Relaxed point defects in PbZr2GeO8 (I-42m)

Each is one defect in a periodic cell, named by the atoms that it adds and removes. Nearby atoms may have rearranged, and its site needn't be the most stable one. Unless it was free, the lattice is the bulk crystal's, which may come from another functional.

O in place of one Ge atom (Ge4O41Pb5Zr10, charge +2), loosely relaxed in r2SCAN:
60
Lattice="-7.5771 -2.5257 5.3648 -7.5771 -2.5257 -5.3648 2.5257 -7.5771 5.3648" pbc="T T T"
O -8.545 -3.541 -3.467
Zr -7.52 -5.132 -2.703
Zr -5.108 -2.524 -2.672
O -9.098 -5.982 -1.705
O -6.03 -4.092 -1.747
O -10.949 -4.023 -1.669
O -6.535 -6.558 -1.023
O -3.572 -3.649 -0.953
O -8.429 -3.474 -0.775
Pb -4.996 -5.148 -0.065
Ge -7.591 -7.59 0.003
O -7.605 -2.742 -0.014
Ge -2.547 -2.559 0.047
Pb -10.156 -5.126 0.102
O -6.809 -3.487 0.73
O -6.545 -8.648 1.009
O -13.712 -6.545 0.951
O -8.641 -6.53 1.016
O -3.583 -6.545 0.959
O -1.474 -3.619 1.035
O -3.558 -1.46 1.045
O -9.116 -9.112 1.734
O -4.066 -9.113 1.686
O -6.057 -5.982 1.687
O -4.133 -4.018 1.731
O -11.151 -6.091 1.796
O -1.088 -6.092 1.758
O -9.135 -4.086 1.783
Zr -5.026 -7.564 2.646
Zr -7.567 -10.039 2.657
Zr -10.146 -7.619 2.689
Zr -7.616 -5.122 2.705
Zr -2.548 -4.979 2.682
Zr -4.959 -2.445 2.75
O -6.569 -3.527 3.429
O -11.626 -8.679 3.579
O -6.509 -8.591 3.639
O -8.597 -6.638 3.632
O -3.573 -6.481 3.578
O -1.476 -8.652 3.681
O -3.828 -8.871 4.182
O -6.161 -6.091 4.327
O -11.082 -11.234 4.352
O -9.03 -9.071 4.361
O -1.092 -6.099 4.37
O -9.001 -4.071 4.432
O -4.021 -3.953 4.377
Pb -7.589 -7.601 5.336
Ge -5.064 -5.084 5.323
Ge -10.074 -10.138 5.362
Pb -2.535 -7.56 5.373
Pb -7.571 -2.581 5.364
O -3.982 -6.116 6.313
O -9.051 -11.187 6.4
O -6.33 -8.965 6.52
O -3.546 -8.638 7.067
O -6.532 -6.59 7.061
Zr -7.587 -10.104 8.046
Zr -5.067 -7.681 8.016
O -6.047 -9.162 9.04

O in place of one Ge atom (Ge4O41Pb5Zr10, charge -2), loosely relaxed in r2SCAN:
60
Lattice="-7.5771 -2.5257 5.3648 -7.5771 -2.5257 -5.3648 2.5257 -7.5771 5.3648" pbc="T T T"
O -8.556 -3.486 -3.512
Zr -7.556 -5.025 -2.655
Zr -5.078 -2.413 -2.644
O -5.966 -4.045 -1.844
O -10.998 -3.968 -1.724
O -6.553 -6.556 -1.013
O -3.543 -3.64 -0.957
O -8.404 -3.881 -0.803
Pb -5.071 -5.101 -0.055
Ge -7.601 -7.592 0.002
O -7.544 -3.097 0.009
Ge -2.513 -2.52 -0.011
Pb -10.098 -5.049 0.091
O -6.756 -3.941 0.814
O -13.686 -6.456 0.933
O -3.659 -6.52 0.944
O -6.564 -8.681 0.976
O -8.654 -6.549 1.007
O -1.473 -3.588 1.008
O -3.537 -1.438 0.993
O -9.143 -9.1 1.72
O -4.052 -9.07 1.66
O -1.206 -6.078 1.742
O -4.13 -3.969 1.737
O -6.061 -6.091 1.792
O -11.116 -6.038 1.796
O -9.155 -4.068 1.867
Zr -7.589 -10.009 2.629
Zr -10.155 -7.581 2.69
Zr -5 -7.607 2.729
Zr -7.581 -5.079 2.705
Zr -2.582 -4.95 2.655
Zr -4.977 -2.417 2.741
O -6.545 -3.492 3.478
O -11.654 -8.639 3.563
O -6.543 -8.615 3.625
O -8.578 -6.638 3.605
O -3.636 -6.351 3.606
O -1.544 -3.503 3.606
O -1.291 -8.645 3.652
O -3.767 -8.81 4.123
O -11.092 -11.197 4.361
O -9.071 -9.027 4.361
O -6.168 -6.062 4.388
O -1.087 -6.104 4.358
O -4.022 -3.868 4.407
O -8.871 -4.086 4.461
Pb -2.548 -7.595 5.303
Ge -5.053 -5.03 5.337
Pb -7.544 -2.549 5.349
Ge -10.109 -10.079 5.369
Pb -7.572 -7.584 5.387
O -3.97 -6.078 6.306
O -9.063 -11.137 6.372
O -6.336 -8.834 6.549
O -3.539 -8.623 7.085
O -6.511 -6.414 7.102
Zr -5.123 -7.656 7.949
Zr -7.547 -9.994 7.978
O -6.038 -9.118 9.047

O in place of one Ge atom (Ge4O41Pb5Zr10, charge +1, atomic moments summing to 0.9 μB), loosely relaxed in r2SCAN:
60
Lattice="-7.5771 -2.5257 5.3648 -7.5771 -2.5257 -5.3648 2.5257 -7.5771 5.3648" pbc="T T T"
O -8.539 -3.537 -3.491
Zr -7.529 -5.127 -2.7
Zr -5.083 -2.525 -2.691
O -6.011 -4.096 -1.79
O -9.102 -6.017 -1.732
O -10.975 -4.021 -1.685
O -6.529 -6.54 -1.013
O -3.579 -3.625 -0.964
O -8.459 -3.6 -0.788
Pb -5.016 -5.116 -0.061
Ge -7.582 -7.585 0.001
O -7.61 -2.859 -0.016
Ge -2.545 -2.541 0.033
Pb -10.129 -5.109 0.079
O -6.803 -3.616 0.748
O -13.706 -6.547 0.943
O -6.529 -8.646 0.997
O -8.641 -6.532 1.008
O -3.602 -6.529 0.959
O -1.481 -3.61 1.018
O -3.557 -1.447 1.033
O -4.053 -9.097 1.699
O -6.062 -5.994 1.705
O -4.132 -4.018 1.731
O -9.095 -9.1 1.757
O -11.138 -6.093 1.774
O -1.053 -6.065 1.776
O -9.166 -4.093 1.822
Zr -5.053 -7.563 2.647
Zr -7.551 -10.047 2.675
Zr -10.129 -7.603 2.687
Zr -7.612 -5.087 2.702
Zr -2.552 -5.004 2.674
Zr -4.969 -2.45 2.747
O -6.571 -3.511 3.467
O -11.617 -8.654 3.584
O -6.528 -8.583 3.632
O -8.607 -6.602 3.625
O -3.57 -6.513 3.583
O -1.517 -8.618 3.655
O -3.842 -8.894 4.199
O -6.159 -6.092 4.337
O -11.096 -11.211 4.361
O -9.038 -9.052 4.377
O -1.088 -6.108 4.386
O -9.006 -4.032 4.435
O -4.008 -3.96 4.374
Pb -7.604 -7.585 5.332
Ge -5.055 -5.083 5.322
Ge -10.084 -10.121 5.376
Pb -2.515 -7.556 5.392
Pb -7.564 -2.565 5.36
O -3.977 -6.119 6.316
O -9.049 -11.182 6.384
O -6.304 -8.983 6.505
O -3.536 -8.632 7.083
O -6.536 -6.613 7.073
Zr -5.041 -7.662 8.027
Zr -7.604 -10.105 8.069
O -6.061 -9.125 9.027

O in place of one Ge atom (Ge4O41Pb5Zr10, charge -1, atomic moments summing to 0.9 μB), loosely relaxed in r2SCAN:
60
Lattice="-7.5771 -2.5257 5.3648 -7.5771 -2.5257 -5.3648 2.5257 -7.5771 5.3648" pbc="T T T"
O -8.549 -3.496 -3.499
Zr -7.539 -5.052 -2.673
Zr -5.079 -2.428 -2.641
O -5.969 -4.071 -1.817
O -9.116 -5.998 -1.739
O -10.982 -3.984 -1.706
O -6.553 -6.528 -1.004
O -3.555 -3.636 -0.952
O -8.419 -3.747 -0.797
Pb -5.042 -5.112 -0.054
Ge -7.598 -7.585 0.002
O -7.568 -2.97 0.005
Ge -2.515 -2.525 0.002
Pb -10.127 -5.075 0.09
O -6.767 -3.793 0.798
O -13.698 -6.492 0.944
O -3.639 -6.526 0.949
O -6.545 -8.659 0.978
O -8.648 -6.529 1.006
O -1.474 -3.594 1.014
O -3.54 -1.442 1.004
O -9.132 -9.095 1.71
O -4.05 -9.08 1.671
O -1.165 -6.065 1.749
O -4.141 -3.988 1.73
O -11.129 -6.054 1.797
O -6.055 -6.04 1.756
O -9.164 -4.086 1.847
Zr -7.587 -10.015 2.63
Zr -10.148 -7.591 2.685
Zr -5.006 -7.594 2.709
Zr -7.598 -5.087 2.713
Zr -2.57 -4.952 2.664
Zr -4.971 -2.427 2.749
O -6.556 -3.498 3.473
O -11.643 -8.649 3.565
O -6.551 -8.594 3.605
O -1.328 -8.636 3.647
O -8.589 -6.629 3.615
O -3.608 -6.39 3.588
O -3.797 -8.847 4.152
O -11.095 -11.205 4.36
O -9.061 -9.037 4.359
O -6.161 -6.075 4.37
O -1.089 -6.092 4.36
O -4.024 -3.896 4.398
O -8.902 -4.069 4.45
Pb -2.552 -7.601 5.306
Ge -5.057 -5.046 5.335
Ge -10.103 -10.091 5.365
Pb -7.567 -7.598 5.375
Pb -7.549 -2.554 5.354
O -3.979 -6.098 6.306
O -9.056 -11.146 6.371
O -6.31 -8.897 6.517
O -3.526 -8.625 7.093
O -6.528 -6.481 7.098
Zr -7.555 -10.013 7.999
Zr -5.091 -7.662 7.962
O -6.043 -9.109 9.043

Zr in place of one O atom (Ge5O39Pb5Zr11, charge +2), loosely relaxed in r2SCAN:
60
Lattice="-7.5771 -2.5257 5.3648 -7.5771 -2.5257 -5.3648 2.5257 -7.5771 5.3648" pbc="T T T"
O -8.531 -3.489 -3.59
Zr -4.891 -2.532 -2.815
Zr -7.623 -5.101 -2.691
O -11.172 -4.01 -1.73
O -6.135 -3.844 -1.672
O -6.528 -6.424 -0.954
O -8.651 -3.705 -1.045
O -3.565 -3.542 -1
Ge -7.185 -2.798 -0.452
Pb -10.065 -5.074 -0.055
Ge -7.6 -7.531 -0.031
Pb -4.971 -4.98 0.037
Ge -2.478 -2.519 -0.016
O -6.51 -8.615 0.913
O -8.689 -6.538 0.97
O -3.631 -6.55 0.956
O -6.426 -3.628 0.971
O -1.424 -3.533 1.014
O -13.703 -6.473 1.063
O -3.447 -1.54 1.108
O -11.086 -6.145 1.649
O -1.215 -6.139 1.741
O -6.162 -6.009 1.673
O -9.068 -4.033 1.707
O -8.959 -9.077 1.828
O -3.973 -9.128 1.754
O -4.03 -4.058 1.808
Zr -5.136 -7.574 2.284
Zr -10.051 -7.61 2.644
Zr -5.098 -2.475 2.642
Zr -7.608 -5 2.675
Zr -7.496 -10.129 2.778
Zr -2.664 -5.176 2.806
O -1.378 -8.651 3.479
O -3.828 -6.755 3.614
O -8.564 -6.59 3.589
O -6.5 -3.57 3.65
O -1.56 -3.596 3.558
O -6.307 -8.551 3.663
O -11.6 -8.483 3.687
O -1.038 -6.057 4.305
O -11.209 -11.134 4.414
O -9.036 -9.064 4.375
O -8.966 -4.022 4.373
O -3.95 -4.031 4.374
O -6.137 -6.128 4.577
Zr -4.911 -7.788 5.343
Ge -10.077 -10.134 5.383
Pb -7.851 -7.569 5.426
Pb -2.157 -7.644 5.373
Ge -5.07 -4.916 5.416
Pb -7.572 -2.573 5.366
O -9.017 -11.242 6.295
O -6.336 -8.942 6.256
O -4.091 -6.098 6.379
O -3.838 -8.61 7.162
O -6.535 -6.595 7.208
Zr -7.526 -10.058 7.938
Zr -5.102 -7.509 8.344
O -6.086 -9.124 9.036

Zr in place of one O atom (Ge5O39Pb5Zr11, charge +4), loosely relaxed in r2SCAN:
60
Lattice="-7.5771 -2.5257 5.3648 -7.5771 -2.5257 -5.3648 2.5257 -7.5771 5.3648" pbc="T T T"
O -8.48 -3.367 -3.59
Zr -7.736 -5.121 -2.801
Zr -4.832 -2.661 -2.823
O -6.143 -3.95 -1.832
O -11.17 -3.946 -1.596
O -6.532 -6.47 -1.173
O -8.746 -3.78 -1.167
O -3.59 -3.636 -1.059
Ge -7.544 -7.558 -0.132
Pb -10.052 -5.106 -0.068
Pb -5.07 -4.954 -0.085
Ge -2.581 -2.534 -0.024
O -6.325 -3.08 0.584
O -6.311 -8.466 0.824
O -8.514 -6.46 0.915
O -13.617 -6.405 0.867
O -1.449 -3.547 0.933
O -3.602 -6.634 1.043
O -3.483 -1.545 1.173
O -6.117 -5.794 1.58
O -4.002 -4.105 1.637
O -9.009 -9.039 1.678
O -10.827 -6.056 1.68
O -8.855 -3.737 1.701
Zr -5.112 -7.306 2.511
Zr -7.666 -10.153 2.638
Zr -2.544 -5.147 2.604
O -4.003 -9.051 2.682
Zr -10.089 -7.702 2.675
Zr -7.721 -5.229 2.683
Zr -4.805 -2.575 2.705
O -6.675 -3.464 3.221
O -6.446 -8.631 3.544
O -8.624 -6.692 3.63
O -1.562 -3.656 3.561
O -1.461 -8.849 3.733
O -3.729 -6.39 3.651
O -11.549 -8.622 3.754
O -6.227 -6.022 4.238
Zr -4.907 -9.939 4.324
O -0.936 -6.204 4.293
O -4.055 -3.912 4.306
O -9.011 -9.105 4.377
O -9.035 -4.008 4.361
O -11.119 -11.364 4.66
Ge -5.063 -5.063 5.247
Pb -7.585 -7.625 5.322
Pb -7.605 -2.558 5.309
Ge -10.047 -10.157 5.426
Pb -2.645 -7.646 5.424
O -5.69 -8.83 5.956
O -9.01 -11.213 6.482
O -4.135 -5.984 6.484
O -6.657 -6.528 6.949
O -8.571 -8.653 7.015
Ge -4.974 -9.982 7.233
O -3.632 -8.637 7.507
Zr -5.131 -7.273 8.009
Zr -7.82 -10.163 8.156
O -5.988 -9.15 8.612

Zr in place of one O atom (Ge5O39Pb5Zr11, charge +6), loosely relaxed in r2SCAN:
60
Lattice="-7.5771 -2.5257 5.3648 -7.5771 -2.5257 -5.3648 2.5257 -7.5771 5.3648" pbc="T T T"
O -8.57 -3.521 -3.566
Zr -4.993 -2.576 -2.785
Zr -7.536 -5.074 -2.701
O -11.096 -4.029 -1.8
O -6.088 -3.93 -1.736
O -6.491 -6.505 -1.061
O -3.505 -3.591 -1.076
O -8.662 -3.741 -0.998
Pb -10.141 -5.144 -0.115
Pb -5.001 -4.919 -0.064
Ge -7.577 -7.496 -0.021
Ge -2.558 -2.516 -0.011
Ge -7.976 -3.086 0.476
O -6.527 -8.598 0.968
O -8.695 -6.514 0.968
O -3.524 -6.514 0.967
O -6.355 -3.455 0.97
O -3.609 -1.511 1.024
O -13.756 -6.496 1.054
O -1.538 -3.539 1.07
O -3.925 -9.103 1.57
O -11.154 -6.109 1.597
O -6.103 -5.982 1.591
O -4.062 -4.055 1.746
O -8.913 -4.003 1.732
O -9.016 -9.109 1.874
O -1.087 -6.085 1.882
Zr -5.032 -7.566 2.202
Zr -10.084 -7.542 2.624
Zr -5.058 -2.452 2.597
Zr -7.444 -10.062 2.825
Zr -7.456 -5.108 2.817
Zr -2.636 -5.081 2.762
O -11.585 -8.508 3.633
O -8.493 -6.671 3.606
O -1.474 -3.63 3.568
O -6.534 -3.486 3.626
O -6.102 -8.559 3.712
O -1.583 -8.631 3.653
O -3.728 -7.013 3.777
O -3.978 -3.969 4.243
O -11.131 -11.111 4.278
O -8.957 -9.125 4.406
O -1.052 -6.098 4.374
O -6.1 -5.953 4.443
O -9.056 -4.031 4.36
Zr -5.136 -7.593 5.315
Ge -10.058 -10.189 5.386
Ge -5.032 -4.794 5.387
Pb -7.628 -2.604 5.351
Pb -8.033 -7.589 5.494
Pb -2.156 -7.501 5.47
O -3.958 -5.999 6.211
O -6.229 -9.134 6.276
O -8.91 -11.185 6.355
O -3.743 -8.441 6.803
O -6.429 -6.727 6.948
Zr -7.635 -10.142 8.099
Zr -5.037 -7.571 8.362
O -6.087 -9.151 9.031

Zr in place of one O atom (Ge5O39Pb5Zr11, charge +3, atomic moments summing to 0.9 μB), loosely relaxed in r2SCAN:
60
Lattice="-7.5771 -2.5257 5.3648 -7.5771 -2.5257 -5.3648 2.5257 -7.5771 5.3648" pbc="T T T"
O -8.557 -3.506 -3.596
Zr -4.908 -2.533 -2.817
Zr -7.608 -5.108 -2.71
O -11.149 -4.025 -1.75
O -6.142 -3.84 -1.667
O -6.512 -6.431 -0.978
O -8.642 -3.718 -1.047
O -3.558 -3.543 -1.024
Ge -7.192 -2.806 -0.435
Pb -10.056 -5.069 -0.051
Ge -7.576 -7.513 -0.016
Pb -4.965 -4.975 0.033
Ge -2.497 -2.506 -0.031
O -6.504 -8.612 0.93
O -8.682 -6.535 0.979
O -3.617 -6.545 0.967
O -6.431 -3.638 0.982
O -1.438 -3.518 1.007
O -13.71 -6.491 1.062
O -3.521 -1.535 1.069
O -11.108 -6.149 1.637
O -3.987 -9.136 1.735
O -6.149 -6.018 1.659
O -9.077 -4.055 1.728
O -8.976 -9.092 1.843
O -1.201 -6.119 1.781
O -4.03 -4.059 1.805
Zr -5.112 -7.565 2.286
Zr -10.05 -7.58 2.646
Zr -5.091 -2.478 2.638
Zr -7.588 -5.004 2.678
Zr -7.48 -10.119 2.803
Zr -2.663 -5.162 2.821
O -1.457 -8.615 3.521
O -8.558 -6.587 3.603
O -1.531 -3.609 3.558
O -11.593 -8.473 3.683
O -6.295 -8.543 3.665
O -3.763 -6.829 3.658
O -6.504 -3.558 3.651
O -1.037 -6.056 4.339
O -11.196 -11.128 4.39
O -9.028 -9.073 4.384
O -9.009 -3.987 4.359
O -3.941 -4.026 4.363
O -6.119 -6.108 4.529
Ge -10.079 -10.14 5.388
Zr -5.023 -7.789 5.372
Pb -7.903 -7.579 5.445
Pb -2.142 -7.575 5.4
Ge -5.059 -4.914 5.407
Pb -7.579 -2.577 5.365
O -6.37 -9.013 6.25
O -9.016 -11.235 6.313
O -4.057 -6.113 6.337
O -3.797 -8.571 7.099
O -6.498 -6.626 7.162
Zr -7.528 -10.079 7.955
Zr -5.075 -7.511 8.357
O -6.08 -9.118 9.029

Zr in place of one O atom (Ge5O39Pb5Zr11, charge +5, atomic moments summing to 0.9 μB), loosely relaxed in r2SCAN:
60
Lattice="-7.5771 -2.5257 5.3648 -7.5771 -2.5257 -5.3648 2.5257 -7.5771 5.3648" pbc="T T T"
O -8.515 -3.405 -3.617
Zr -7.741 -5.135 -2.792
Zr -4.861 -2.658 -2.824
O -6.152 -3.958 -1.83
O -11.171 -3.985 -1.605
O -6.53 -6.478 -1.178
O -8.76 -3.782 -1.173
O -3.594 -3.589 -1.065
Ge -7.532 -7.544 -0.118
Pb -10.059 -5.125 -0.069
Pb -5.068 -4.944 -0.086
Ge -2.569 -2.544 0.002
O -6.327 -3.086 0.587
O -6.302 -8.46 0.834
O -8.515 -6.464 0.937
O -13.597 -6.364 0.858
O -3.596 -6.627 1.046
O -1.444 -3.56 0.955
O -3.53 -1.525 1.14
O -6.105 -5.795 1.579
O -3.98 -4.111 1.636
O -9.013 -9.042 1.709
O -10.839 -6.049 1.69
O -8.864 -3.738 1.699
Zr -5.112 -7.323 2.508
O -4.066 -9.103 2.615
Zr -2.541 -5.166 2.624
Zr -7.658 -10.17 2.667
Zr -10.075 -7.665 2.704
Zr -7.709 -5.227 2.679
Zr -4.812 -2.599 2.689
O -6.686 -3.443 3.217
O -6.454 -8.639 3.545
O -1.546 -3.683 3.583
O -11.563 -8.579 3.733
O -8.606 -6.677 3.66
O -3.633 -6.539 3.67
O -1.626 -8.753 3.752
O -6.187 -6.028 4.218
Zr -4.915 -9.953 4.32
O -0.939 -6.223 4.349
O -4.036 -3.979 4.279
O -9.006 -9.112 4.397
O -9.09 -3.984 4.353
O -11.156 -11.314 4.599
Pb -7.565 -7.635 5.334
Ge -5.077 -5.06 5.268
Pb -7.616 -2.543 5.309
Ge -10.061 -10.163 5.423
Pb -2.562 -7.557 5.466
O -5.676 -8.815 5.943
O -4.08 -6.014 6.438
O -9.029 -11.219 6.486
O -6.606 -6.474 6.917
O -8.522 -8.635 7.068
Ge -4.991 -9.98 7.216
O -3.598 -8.61 7.434
Zr -5.128 -7.274 8.007
Zr -7.832 -10.19 8.172
O -5.991 -9.139 8.591

Pb in place of one O atom (Ge5O39Pb6Zr10, charge +2), loosely relaxed in r2SCAN:
60
Lattice="-7.5771 -2.5257 5.3648 -7.5771 -2.5257 -5.3648 2.5257 -7.5771 5.3648" pbc="T T T"
O -8.483 -3.456 -3.53
Zr -4.784 -2.584 -2.926
Zr -7.53 -5.089 -2.753
O -6.054 -3.862 -1.792
O -11.175 -4.05 -1.708
O -6.506 -6.362 -1.102
O -3.527 -3.557 -1.078
O -8.745 -3.658 -0.875
Pb -10.177 -5.255 -0.175
Ge -7.493 -7.454 -0.069
Pb -5.02 -4.961 -0.118
Pb -5.024 -10.081 0.031
Ge -2.524 -2.522 0.028
Ge -8.224 -3.108 0.72
O -6.374 -8.472 0.892
O -13.634 -6.499 0.943
O -3.638 -6.514 0.913
O -8.577 -6.405 0.892
O -1.438 -3.62 0.943
O -6.532 -3.499 0.983
O -3.461 -1.495 1.13
O -10.966 -6.197 1.583
O -6.144 -5.887 1.594
O -4.084 -4.027 1.624
O -1.147 -6.176 1.669
O -8.85 -8.944 1.829
O -9.133 -4.027 1.918
O -3.981 -9.069 2.011
Zr -5.139 -7.362 2.413
Zr -2.611 -5.086 2.585
Zr -10.056 -7.621 2.717
Zr -5.073 -2.524 2.664
Zr -7.555 -10.176 2.752
Zr -7.541 -5.09 2.842
O -1.558 -3.511 3.449
O -3.652 -6.572 3.492
O -1.512 -8.683 3.563
O -11.566 -8.586 3.639
O -6.393 -8.613 3.611
O -8.559 -6.62 3.621
O -6.569 -3.526 3.629
O -6.162 -6.1 4.309
O -0.952 -5.968 4.268
O -4.014 -4.102 4.269
Pb -4.225 -9.269 4.434
O -8.974 -9.098 4.389
O -11.186 -11.17 4.479
O -9.012 -3.98 4.457
Ge -5.061 -5.114 5.331
Ge -10.06 -10.119 5.402
Pb -7.604 -7.608 5.354
Pb -2.34 -7.386 5.502
O -9.022 -11.299 6.285
O -6.206 -9.037 6.438
O -4.099 -6.107 6.435
O -6.595 -6.617 7.05
O -3.575 -8.607 7.23
Zr -5.031 -7.555 8.063
Zr -7.687 -9.959 8.227
O -6.038 -9.075 9.019

Pb in place of one O atom (Ge5O39Pb6Zr10, charge +4), loosely relaxed in r2SCAN:
60
Lattice="-7.5771 -2.5257 5.3648 -7.5771 -2.5257 -5.3648 2.5257 -7.5771 5.3648" pbc="T T T"
O -8.518 -3.459 -3.497
Zr -4.789 -2.565 -2.913
Zr -7.549 -5.098 -2.739
O -11.148 -4.084 -1.764
O -6.077 -3.848 -1.785
O -6.519 -6.381 -1.089
O -3.547 -3.51 -1.097
O -8.757 -3.619 -0.824
Pb -10.184 -5.24 -0.172
Pb -5.038 -4.946 -0.111
Ge -7.505 -7.439 -0.016
Ge -2.546 -2.5 0.034
Pb -5.04 -10.067 0.054
Ge -8.265 -3.108 0.8
O -6.384 -8.458 0.951
O -13.603 -6.467 0.955
O -3.628 -6.496 0.951
O -8.57 -6.375 0.954
O -1.458 -3.578 0.979
O -6.564 -3.481 1.02
O -3.559 -1.382 1.021
O -10.99 -6.181 1.576
O -6.105 -5.856 1.63
O -4.066 -3.966 1.609
O -8.944 -8.985 1.783
O -1.1 -6.084 1.773
O -4.005 -9.074 2.002
O -9.174 -4.022 1.972
Zr -5.128 -7.337 2.443
Zr -2.629 -5.044 2.614
Zr -5.113 -2.504 2.641
Zr -10.054 -7.589 2.721
Zr -7.579 -10.138 2.762
Zr -7.546 -5.09 2.864
O -1.526 -3.55 3.511
O -6.419 -8.59 3.626
O -11.615 -8.537 3.589
O -3.56 -6.651 3.595
O -6.603 -3.481 3.631
O -1.664 -8.569 3.691
O -8.559 -6.619 3.665
O -4.018 -4.087 4.242
O -6.138 -6.088 4.298
O -11.192 -11.146 4.43
Pb -4.346 -9.386 4.384
O -8.989 -9.09 4.403
O -1.021 -6.03 4.418
O -9.04 -3.943 4.474
Ge -5.056 -5.088 5.322
Ge -10.087 -10.112 5.399
Pb -7.61 -7.602 5.39
Pb -2.373 -7.371 5.487
O -9.036 -11.246 6.337
O -3.975 -6.127 6.317
O -6.213 -9.025 6.492
O -6.526 -6.55 7.017
O -3.509 -8.504 7.097
Zr -5.046 -7.562 8.058
Zr -7.706 -9.952 8.276
O -6.081 -9.03 9.045

Pb in place of one O atom (Ge5O39Pb6Zr10, charge +6), loosely relaxed in r2SCAN:
60
Lattice="-7.5771 -2.5257 5.3648 -7.5771 -2.5257 -5.3648 2.5257 -7.5771 5.3648" pbc="T T T"
O -8.485 -3.413 -3.219
Zr -7.612 -5.274 -2.765
Zr -4.751 -2.551 -2.825
O -6.009 -4.037 -2.021
O -10.982 -4.056 -1.686
O -6.554 -6.474 -1.127
O -3.53 -3.521 -1.122
O -8.32 -3.895 -0.336
Pb -5.059 -4.932 -0.164
Pb -5.128 -10.07 0.039
Ge -7.571 -7.489 -0.03
Pb -10.102 -5.135 -0.047
Ge -2.553 -2.587 0.094
O -6.082 -2.845 0.346
O -13.716 -6.412 0.788
O -6.402 -8.481 0.961
O -3.646 -6.577 0.977
O -1.421 -3.597 1.048
O -8.554 -6.427 1.055
O -3.481 -1.398 1.082
Ge -7.704 -2.988 1.255
O -3.955 -3.994 1.542
O -9.029 -8.933 1.643
O -11.009 -6.176 1.568
O -6.131 -5.73 1.557
O -1.019 -6.097 1.761
O -9.125 -3.946 1.969
O -4.006 -9.029 2.232
Zr -5.125 -7.219 2.46
Zr -7.754 -10.064 2.64
Zr -2.583 -5.06 2.646
Zr -4.878 -2.481 2.585
Zr -10.153 -7.654 2.703
Zr -7.73 -5.294 2.837
O -6.76 -3.384 2.802
O -6.457 -8.583 3.62
O -3.593 -6.609 3.637
O -1.547 -3.609 3.635
O -11.628 -8.614 3.66
O -8.625 -6.797 3.744
O -1.685 -8.599 3.805
Pb -4.848 -9.959 3.951
O -6.179 -6.013 4.182
O -4.098 -3.972 4.182
O -9.008 -9.189 4.373
O -1.057 -6.102 4.416
O -11.156 -11.321 4.47
O -8.969 -4.064 4.521
Ge -5.081 -5.04 5.237
Ge -10.115 -10.173 5.396
Pb -7.582 -7.71 5.408
Pb -2.547 -7.451 5.449
O -5.804 -8.937 6.3
O -4.074 -6.086 6.303
O -9.07 -11.224 6.438
O -6.537 -6.614 6.94
O -3.323 -8.348 7.287
Zr -5.083 -7.585 8.039
Zr -7.772 -10.039 8.283
O -6.093 -9.118 8.973

Pb in place of one O atom (Ge5O39Pb6Zr10, charge -2), loosely relaxed in r2SCAN:
60
Lattice="-7.5771 -2.5257 5.3648 -7.5771 -2.5257 -5.3648 2.5257 -7.5771 5.3648" pbc="T T T"
Pb -7.53 -2.517 -5.305
O -8.49 -3.536 -3.589
Zr -7.573 -5.139 -2.665
Zr -4.93 -2.579 -2.718
O -11.13 -3.998 -1.696
O -6.112 -3.986 -1.711
O -8.649 -3.824 -1.029
O -6.51 -6.468 -0.939
O -3.684 -3.477 -0.904
Ge -7.447 -2.765 -0.187
Ge -7.583 -7.594 -0.051
Pb -10.066 -5.088 0.009
Pb -5.071 -4.969 0.019
Ge -2.502 -2.514 0.02
O -6.406 -8.6 0.868
O -8.754 -6.642 0.873
O -3.742 -6.498 0.91
O -13.634 -6.426 1.025
O -6.552 -3.718 1.069
O -1.56 -3.575 1.091
O -3.462 -1.509 1.131
O -1.345 -6.352 1.613
O -6.253 -6.094 1.638
O -8.837 -9.023 1.691
O -11.056 -6.06 1.756
O -4.115 -4.055 1.789
O -3.975 -9.067 1.921
O -9.149 -4.227 1.858
Zr -5.112 -7.489 2.431
Zr -10.049 -7.661 2.57
Zr -7.524 -10.17 2.7
Zr -2.566 -5.073 2.652
Zr -5.016 -2.458 2.712
Zr -7.539 -4.981 2.76
O -6.425 -8.66 3.452
O -1.359 -8.691 3.499
O -8.72 -6.483 3.502
O -3.672 -6.518 3.483
O -1.483 -3.645 3.594
O -6.561 -3.387 3.641
O -11.632 -8.424 3.657
O -9.178 -9.123 4.226
O -0.932 -6.086 4.169
O -6.128 -5.806 4.31
O -3.966 -3.855 4.322
O -8.941 -4.014 4.473
O -11.214 -11.07 4.564
Pb -7.84 -7.592 5.29
Pb -2.22 -7.58 5.287
Ge -5.009 -4.862 5.331
Pb -5.014 -7.791 5.432
Ge -10.034 -10.041 5.497
O -9.059 -11.31 6.297
O -6.286 -9.539 6.318
O -3.88 -5.831 6.311
O -3.632 -8.534 7.33
O -6.436 -6.601 7.272
Zr -7.498 -10.088 7.926
Zr -5.016 -7.539 8.408
O -6.059 -9.128 9.027
